Relaxed surfaces of NaGa3Ge (P4/mmm)

Miller indices refer to the conventional cell with roughly a = 4.2 Å, c = 11.1 Å. A slab's termination, or an adsorbate's site, needn't be the most stable one. Unless it was free, the lattice is the bulk crystal's, which may come from another functional.

A (001) slab (12 Ga, 4 Ge and 4 Na atoms), relaxed in r2SCAN:
20
Lattice="6.16 0 0 0 6.16 0 0 0 25.5166" pbc="T T F"
Na 0 0 7.546
Ge 3.08 0 8.467
Ge 0 3.08 8.467
Ga 1.583 1.583 10.022
Ga 4.577 1.583 10.022
Ga 1.583 4.577 10.022
Ga 4.577 4.577 10.022
Ga 0 0 11.452
Ga 3.08 3.08 11.598
Na 3.08 0 12.758
Na 0 3.08 12.758
Ga 0 0 13.919
Ga 3.08 3.08 14.064
Ga 1.497 1.497 15.494
Ga 4.663 1.497 15.494
Ga 1.497 4.663 15.494
Ga 4.663 4.663 15.494
Ge 3.08 0 17.049
Ge 0 3.08 17.049
Na 3.08 3.08 17.971
